Relaxed structures: amorphous Sn46In27Al16Zn11 oxide

A learned potential made each cell by melting and quenching, and DFT then relaxed it at 0 K.

A cell of the glass, with its volume free (Al6In10O62Sn17Zn4), relaxed in r2SCAN+rVV10:
99
Lattice="10.7109 0 0 0 10.7109 0 0 0 10.7109" pbc="T T T"
Sn 7.024 4.318 0.156
O 6.147 9.314 0.168
O 10.03 9.519 0.23
Zn 8.042 9.717 0.39
Al 4.252 3.313 0.453
O 8.973 4.411 0.615
O 6.289 6.184 0.599
O 3.828 7.558 0.78
O 7.92 0.884 0.881
O 10.42 2.073 0.91
O 3.54 4.996 0.933
O 3.125 10.563 1.079
O 1.364 8.281 1.249
Zn 6.151 1.413 1.266
O 8.366 8.028 1.411
Al 10.154 8.224 1.432
Sn 1.552 2.456 1.501
O 5.861 3.405 1.461
Sn 1.785 6.104 1.514
Sn 4.64 9.309 1.497
Al 7.059 7.059 1.935
O 10.474 6.519 2.006
O 3.534 2.648 2.086
O 0.934 4.261 2.083
In 9.104 1.46 2.49
O 5.472 0.129 2.607
Sn 9.612 4.764 2.571
O 5.896 8.155 2.745
O 1.728 1.072 2.937
In 1.469 9.7 2.918
O 8.453 3.308 3.124
O 10.192 9.055 3.055
O 7.889 6.042 3.176
Zn 3.841 0.901 3.284
O 3.451 9.125 3.322
O 2.484 6.348 3.391
In 4.114 4.015 3.496
O 5.187 5.766 3.679
O 7.941 0.607 4.011
Sn 4.143 7.42 4.06
In 6.648 9.628 4.227
O 10.279 1.576 4.315
In 9.533 7.462 4.323
O 5.861 3.411 4.456
O 10.315 5.336 4.462
O 2.396 3.91 4.712
Sn 6.775 5.276 4.908
In 1.522 1.922 5.016
O 3.507 1.35 5.132
O 1.084 10.224 5.094
Sn 1.532 5.657 5.223
Sn 7.086 2.057 5.316
O 5.549 8.065 5.351
O 8.532 9.117 5.415
Sn 9.719 0.105 5.543
O 5.909 0.34 5.467
O 0.628 7.503 5.462
O 8.134 6.588 5.759
O 3.158 6.869 5.826
O 7.912 3.884 5.897
O 8.415 1.206 6.597
O 5.6 5.566 6.627
Sn 1.557 8.92 6.576
In 9.387 5.04 6.655
Sn 4.459 0.594 6.777
O 3.548 9.366 6.798
O 0.659 1.97 6.882
O 0.717 4.942 6.952
O 5.896 2.31 7.09
Sn 4.682 7.35 7.133
O 10.446 9.757 7.242
In 8.294 8.134 7.426
In 4.95 3.951 7.776
O 3.015 4.377 7.902
O 3.188 1.495 8.065
O 6.288 8.081 8.096
Sn 1.552 3.149 8.154
O 9.313 6.485 8.207
O 1.447 7.813 8.216
O 5.785 0.114 8.316
In 7.53 1.265 8.5
Zn 0.42 6.038 8.767
O 8.285 9.774 8.875
O 4.053 6.884 9.013
O 9.626 1.461 9.165
Al 5.735 9.334 9.194
Sn 10.293 10.347 9.187
O 0.125 3.931 9.314
O 7.844 3.157 9.464
O 3.97 9.472 9.498
O 1.562 10.232 9.509
O 5.192 4.437 9.827
Sn 3.276 0.654 9.906
Sn 2.406 8.22 9.949
Al 9.609 2.968 10.179
O 1.539 6.366 10.284
O 2.429 2.553 10.395
O 4.889 1.73 10.48
Al 4.564 6.104 10.571

A cell of the glass, with its volume free (Al6In10O62Sn17Zn4), relaxed in r2SCAN+rVV10:
99
Lattice="10.7088 0 0 0 10.7088 0 0 0 10.7088" pbc="T T T"
O 4.203 10.551 0.033
O 6.863 2.408 0.173
O 1.451 4.903 0.235
In 7.222 6.933 0.254
O 9.182 7.426 0.567
O 3.251 7.582 0.587
O 10.695 2.287 0.673
Sn 5.322 3.705 0.675
O 8.556 0.344 0.963
Sn 4.734 8.908 1.171
Al 0.044 3.949 1.291
Zn 3.477 0.792 1.604
Sn 10.525 0.465 1.667
O 4.088 4.889 1.715
Sn 2.42 5.979 1.7
Sn 6.911 1.177 1.768
O 5.959 7.387 1.877
O 5.027 2.047 2.136
O 6.581 4.707 2.079
Al 9.976 7.711 2.13
O 6.19 10.086 2.098
O 1.733 0.98 2.288
O 0.622 6.587 2.283
O 9.585 4.369 2.591
O 3.615 9.716 2.598
O 1.333 3.838 2.729
O 10.284 9.417 2.677
Al 7.953 4.142 2.989
O 7.643 2.399 3.199
Sn 5.308 5.926 3.176
O 8.57 7.368 3.2
O 3.432 6.81 3.289
In 7.217 8.935 3.424
O 10.148 1.386 3.462
Zn 0.265 5.062 3.938
In 2.524 8.665 3.912
Sn 1.382 2.073 3.96
Zn 5.059 2.411 4.165
O 7.566 0.068 4.292
Al 8.684 1.484 4.414
O 4.945 4.429 4.437
O 7.554 5.072 4.423
O 5.984 7.538 4.459
O 0.731 7.956 4.594
O 3.163 2.557 4.735
Al 8.373 6.713 4.846
O 1.452 0.059 4.956
O 1.796 5.527 5.227
Sn 10.44 9.602 5.152
O 9.765 5.715 5.391
O 0.607 2.924 5.617
Sn 3.338 4.439 5.621
O 8.785 8.409 5.578
O 3.557 8.997 5.701
O 8.495 2.621 5.779
O 5.754 1.789 5.867
O 9.402 0.459 5.98
Sn 5.053 7.857 6.24
Sn 8.064 4.492 6.341
In 7.127 0.353 6.406
O 7.401 6.453 6.437
In 0.62 6.71 6.486
O 4.482 5.995 6.606
O 0.607 8.932 6.929
In 2.386 10.433 6.864
O 6.505 9.118 6.979
Sn 10.244 2.245 7.113
O 3.491 3.622 7.42
Sn 8.212 7.994 7.589
O 4.092 0.468 7.757
In 5.089 2.306 7.842
O 6.639 3.876 7.778
O 9.396 4.093 7.773
O 0.704 0.698 8.013
O 9.861 6.964 7.988
O 1.658 5.968 8.268
O 4.548 8.041 8.288
In 5.614 5.68 8.411
O 6.599 0.641 8.551
O 2.405 9.344 8.741
O 8.998 9.518 8.685
O 1.008 3.027 8.862
O 7.243 6.899 8.912
Sn 0.328 9.426 8.913
O 9.283 1.786 8.988
Sn 5.085 9.948 8.992
Sn 2.541 4.207 9.162
Sn 2.77 7.436 9.292
In 8.146 3.585 9.529
O 3.863 5.696 9.566
Zn 8.189 0.256 9.724
Al 0.283 1.66 9.718
In 10.386 6.184 9.829
O 4.118 2.995 9.902
O 0.866 7.843 10.084
O 6.484 4.955 10.256
O 6.121 8.838 10.358
O 0.383 0.005 10.472
O 9.533 4.573 10.694

A cell of the glass, with its volume free (Al6In10O62Sn17Zn4), relaxed in r2SCAN+rVV10:
99
Lattice="10.651 0 0 0 10.651 0 0 0 10.651" pbc="T T T"
O 5.34 8.169 0.028
Sn 8.802 10.213 0.009
Sn 10.098 2.744 0.091
O 8.207 7.988 0.408
O 2.671 9.129 0.392
O 5.008 1.065 0.664
Al 7.51 4.772 0.774
O 1.704 1.04 0.922
O 8.819 1.463 0.983
O 3.413 3.23 1.2
O 6.473 3.281 1.172
O 0.951 6.423 1.177
O 10.293 9.3 1.203
O 3.637 6.593 1.274
In 5.479 9.848 1.345
Sn 9.751 7.215 1.43
O 9.144 5.305 1.459
Zn 5.493 6.785 1.642
O 7.497 10.16 1.619
Sn 1.463 9.852 1.842
O 0.306 3.24 1.862
O 6.792 5.632 2.239
Sn 5.012 2.552 2.321
Sn 1.98 2.373 2.539
Zn 7.985 1.609 2.676
Sn 2.294 6.323 2.726
O 5.857 8.373 2.857
O 2.015 8.369 3.096
O 1.039 0.632 3.211
O 9.01 7.773 3.235
O 6.119 1.093 3.33
O 3.606 1.592 3.404
In 10.08 4.295 3.431
O 2.337 4.194 3.522
O 8.137 3.341 3.601
In 7.8 9.416 3.57
O 0.561 6.079 3.732
O 5.208 3.933 3.88
Sn 6.99 4.973 4.09
O 8.753 0.564 4.152
O 3.734 6.358 4.207
O 4.061 9.66 4.359
Sn 5.126 7.908 4.726
O 0.059 9.285 4.718
O 10.527 2.64 4.846
O 8.972 5.527 4.839
Sn 0.005 0.606 4.915
Sn 10.172 7.337 4.873
Sn 5.157 0.575 5.056
Sn 3.611 4.428 5.122
O 6.516 6.582 5.191
In 2.195 9.023 5.209
O 6.562 9.547 5.355
In 8.526 2.466 5.693
O 1.903 0.376 5.797
O 4.223 2.337 5.947
O 7.056 4.02 5.982
O 1.14 7.497 6.235
O 6.654 1.475 6.346
O 3.903 7.879 6.369
O 2.087 4.634 6.453
O 9.024 7.681 6.467
O 9.37 0.638 6.742
Al 5.748 3.101 6.811
O 4.757 4.707 6.807
In 8.206 5.587 6.863
O 4.459 10.598 7.01
O 9.345 3.792 7.208
Sn 2.915 1.356 7.278
Zn 2.454 6.479 7.32
In 7.5 10.212 7.36
O 0.966 2.003 7.499
Sn 0.597 3.965 7.648
Al 4.523 8.94 7.639
O 0.692 9.672 7.926
Al 10.62 0.613 8.006
O 6.196 8.532 8.023
Sn 10.246 7.838 8.086
O 0.515 5.916 8.165
O 3.363 2.865 8.628
O 6.03 3.156 8.555
O 8.513 6.463 8.684
O 3.343 8.46 8.798
O 8.812 9.159 8.81
O 2.563 0.329 8.988
In 4.603 4.614 8.986
O 3.184 6.056 9.338
Al 1.878 9.348 9.297
O 7.219 0.273 9.444
Sn 7.032 7.483 9.54
O 10.109 0.962 9.628
O 0.806 3.777 9.708
O 0.763 7.941 9.706
Zn 1.23 5.779 10.036
In 6.928 2.153 10.118
O 8.416 3.695 10.203
O 6.301 5.667 10.22
In 3.219 1.735 10.352
Al 3.578 7.594 10.407

A cell of the glass, with its volume free (Al6In10O62Sn17Zn4), relaxed in r2SCAN+rVV10:
99
Lattice="10.7922 0 0 0 10.7922 0 0 0 10.7922" pbc="T T T"
Zn 9.074 9.183 0.054
Sn 9.012 1.864 0.322
Sn 3.58 2.663 0.431
O 0.281 9.04 0.538
Zn 0.913 0.318 0.648
O 3.129 6.924 0.673
O 4.873 4.06 1.034
Sn 6.499 10.59 1.042
O 2.174 4.205 1.18
Sn 7.168 6.647 1.34
O 4.973 1.325 1.35
O 7.77 8.89 1.445
O 2.426 10.139 1.362
O 10.303 1.247 1.778
O 7.608 1.63 1.836
O 2.495 1.818 2.017
O 7.398 4.763 2.098
Sn 1.718 8.361 2.075
In 3.754 5.513 2.236
In 6.126 3.124 2.436
O 8.874 6.716 2.421
O 5.484 6.873 2.539
In 0.932 3.056 2.615
Sn 3.675 0.192 2.667
O 9.654 3.561 2.656
O 1.741 6.436 2.668
O 5.515 10.006 2.686
Al 8.85 5.079 3.257
Sn 9.076 1.643 3.437
In 8.972 8.596 3.384
O 0.302 8.872 3.423
O 3.309 8.899 3.361
O 4.732 4.226 3.691
Sn 5.189 8.324 3.949
O 1.907 4.179 4.077
O 8.608 10.624 4.056
Al 1.159 5.778 4.197
O 4.069 1.283 4.314
O 0.125 1.889 4.31
O 7.394 2.48 4.288
O 10.227 5.572 4.419
O 7.118 8.433 4.632
O 7.832 5.138 4.786
Zn 5.946 5.3 4.823
In 3.464 3.403 5.218
O 1.826 6.829 5.363
O 5.101 6.838 5.424
O 2.144 10.318 5.435
O 9.479 8.054 5.526
In 0.807 8.646 5.567
O 4.852 9.233 5.752
Sn 0.919 1.034 5.873
In 8.2 9.839 6.019
Sn 4.024 0.195 6.052
Sn 9.005 6.175 6.061
Sn 6.888 2.648 6.187
O 5.288 3.887 6.304
O 10.312 10.426 6.309
O 5.91 0.97 6.489
O 2.736 1.835 6.547
Al 5.937 7.898 6.66
O 2.606 4.421 6.96
Zn 1.611 6.128 7.166
O 7.446 6.721 7.212
O 0.14 2.072 7.4
O 10.238 5.418 7.433
O 7.983 3.516 7.501
O 0.841 7.858 7.515
O 6.834 9.242 7.52
O 8.194 0.682 7.596
In 4.375 5.079 7.99
O 4.195 10.704 8.051
O 5.253 7.175 8.171
Sn 10.068 0.357 8.281
In 1.83 2.883 8.352
O 1.234 10.509 8.36
Sn 6.29 0.142 8.498
O 2.879 6.393 8.831
Al 6.842 6.495 8.945
Al 7.117 3.396 9.043
O 6.165 4.841 9.045
O 9.669 9.274 9.037
Al 2.815 10.677 9.102
O 6.157 1.972 9.298
Sn 0.762 8.514 9.327
Sn 9.83 5.194 9.366
O 3.336 3.872 9.559
O 0.635 4.062 9.687
O 2.677 9.074 9.781
In 4.325 7.928 9.939
O 10.546 1.226 10.033
O 2.594 1.394 9.976
O 8.354 6.338 9.974
O 8.558 3.54 10.132
O 0.373 6.609 10.149
O 5.526 9.918 10.193
Sn 2.051 5.458 10.383
O 8.004 0.203 10.499
O 6.135 7.124 10.542

A cell of the glass, with its volume free (Al6In10O62Sn17Zn4), relaxed in r2SCAN+rVV10:
99
Lattice="10.768 0 0 0 10.768 0 0 0 10.768" pbc="T T T"
O 8.795 5.976 0.01
O 2.967 3.411 0.088
O 0.328 4.437 0.056
Sn 8.05 1.425 0.197
O 6.088 2.065 0.444
O 0.092 1.838 0.523
O 4.603 7.459 0.482
Sn 6.491 8.314 0.463
In 10.41 8.854 0.576
O 1.746 9.169 0.967
O 5.515 10.071 1.138
O 8.626 3.077 1.244
O 8.256 8.897 1.23
O 4.81 4.356 1.297
Sn 7.724 4.951 1.346
O 0 6.953 1.402
Al 10.612 3.455 1.541
O 6.728 6.677 1.812
Al 3.206 3.533 1.906
Zn 10.703 0.672 2.003
O 8.426 0.659 2.075
In 4.707 6.203 2.159
O 1.484 3.578 2.4
O 9.576 4.804 2.5
O 3.941 2.115 2.718
O 10.558 9.708 2.732
In 4.876 0.242 2.911
In 1.962 8.643 2.908
O 7.048 4.101 3.113
Sn 8.449 9.527 3.113
O 10.288 2.261 3.175
Sn 8.29 2.391 3.352
O 3.679 4.687 3.418
Sn 10.169 6.499 3.353
O 3.841 7.467 3.524
O 3.033 10.221 3.587
O 6.542 1.493 3.792
In 5.239 3.267 3.939
O 8.75 7.74 3.883
O 6.434 9.5 3.883
O 1.173 7.098 3.957
In 1.165 2.831 4.372
Zn 5.538 7.816 4.605
In 2.712 5.994 4.785
O 8.695 10.76 4.782
Zn 7.938 5.126 4.943
O 6.222 6.003 5.087
O 4.743 0.696 5.194
O 8.313 3.132 5.225
O 9.765 5.633 5.23
O 1.369 1.027 5.325
Sn 6.704 0.097 5.473
O 1.544 4.42 5.556
Sn 3.012 10.46 5.6
O 4.328 8.816 5.902
In 10.477 10.518 5.902
O 4.875 3.466 5.957
O 1.44 9.289 6.071
O 3.83 6.183 6.49
Sn 5.509 5.133 6.827
Sn 0.096 5.113 6.901
O 1.355 6.706 6.939
O 6.829 1.457 6.952
Zn 4.85 1.873 7.038
O 6.766 9.459 6.953
Sn 8.433 2.639 7.234
O 10.31 3.249 7.192
O 9.827 8.871 7.242
O 3.526 0.363 7.441
O 9.491 0.747 7.485
O 7.35 4.43 7.543
Sn 5.096 8.434 7.658
O 6.21 6.771 7.82
Sn 0.902 8.417 7.887
Al 2.866 6.011 7.988
In 8.312 9.672 8.433
O 9.739 5.843 8.472
O 3.083 7.794 8.536
O 1.644 4.9 8.583
O 4.339 4.951 8.619
O 1.173 10.339 8.722
Al 2.554 0.719 8.828
O 1.506 2.144 8.929
O 4.694 2.107 8.98
Sn 7.797 5.964 8.964
Sn 10.545 1.18 9.243
O 8.858 2.39 9.352
O 5.154 9.285 9.433
O 7.602 7.966 9.561
O 7.145 0.154 9.689
O 0.435 7.643 9.721
Al 1.591 3.689 9.823
Sn 5.25 0.504 10.185
Sn 4.937 3.745 10.158
O 9.581 10.457 10.195
O 3.293 0.189 10.326
O 6.713 4.745 10.257
Al 10.525 6.089 10.424
In 3.22 8.778 10.423

A cell of the glass, with its volume free (Al6In10O62Sn17Zn4), relaxed in r2SCAN+rVV10:
99
Lattice="10.6698 0 0 0 10.6698 0 0 0 10.6698" pbc="T T T"
Al 5.278 5.466 0.046
O 6.846 6.213 0.15
Sn 0.423 8.811 0.099
In 8.623 4.761 0.255
Sn 8.3 0.395 0.396
O 2.055 1.611 0.399
In 2.54 6.432 0.367
Sn 7.684 7.85 0.928
Sn 5.673 2.233 0.971
O 7.561 3.215 1.21
O 4.997 4.093 1.181
O 9.32 9.285 1.157
Sn 1.165 3.129 1.288
O 0.911 7.26 1.33
O 4.354 6.493 1.352
O 8.993 6.436 1.52
In 3.087 10.626 1.486
O 1.07 10.046 1.609
O 2.273 4.768 1.676
O 6.753 0.632 1.761
O 9.474 1.25 1.884
O 4.3 1.443 2.235
O 3.4 8.798 2.339
O 6.549 8.658 2.356
O 10.388 3.854 2.611
Sn 4.079 5.08 2.829
In 10.542 6.333 2.941
Sn 10.246 10.354 2.933
O 1.876 2.326 3.007
In 8.44 2.895 3.077
In 4.866 7.924 3.429
O 5.77 6.103 3.47
Sn 6.77 10.343 3.557
Zn 2.087 8.914 3.698
Al 3.438 1.751 3.839
O 0.25 8.433 3.857
O 8.632 9.649 3.866
O 4.003 3.56 4.076
O 6.937 3.902 4.141
O 2.648 0.079 4.226
O 3.122 6.541 4.178
O 7.54 1.37 4.255
O 9.071 5.823 4.292
Sn 0.65 3.046 4.405
O 10.565 0.974 4.495
O 5.444 9.488 4.801
O 4.883 1.381 4.852
O 0.838 5.121 4.866
Sn 7.142 5.797 4.937
O 9.544 3.318 5.22
Sn 5.608 3.133 5.435
O 7.369 7.739 5.37
In 9.443 8.542 5.48
Al 2.215 6.002 5.628
O 2.087 2.446 5.68
Zn 1.502 0.457 5.796
In 8.708 1.388 5.94
Al 9.747 5.101 5.885
O 5.504 5.115 6.039
Zn 4.595 0.146 6.251
O 9.743 6.856 6.544
O 8.077 4.971 6.596
O 0.589 9.597 6.637
O 6.977 2.304 6.775
O 3.025 4.978 6.843
O 1.596 7.127 6.828
O 8.56 10.035 6.833
In 6.434 8.623 6.966
Al 2.761 3.265 7.101
O 4.46 2.749 7.207
O 4.264 7.881 7.178
O 10.313 1.555 7.291
O 2.979 0.162 7.385
O 0.085 4.647 7.484
Sn 4.706 5.96 7.698
O 5.788 10.4 7.736
In 2.429 8.788 7.765
O 6.565 6.813 8.036
Sn 0.036 6.663 8.227
Sn 10.128 10.327 8.156
Al 7.675 5.36 8.267
Sn 6.105 2.56 8.527
O 1.824 2.674 8.496
Sn 10.3 3.032 8.663
O 8.341 3.583 8.969
O 6.046 4.545 8.955
O 9.896 8.534 9.114
O 9.07 6.036 9.243
Sn 2.808 1.054 9.272
O 1.291 10.145 9.317
O 1.54 7.437 9.463
O 3.957 5.856 9.562
Zn 5.649 10.129 9.632
O 9.611 0.916 9.668
O 4.502 2.208 9.826
O 6.774 1.33 10.013
O 3.832 10.199 10.217
O 7.273 9.361 10.304
O 10.648 3.836 10.5
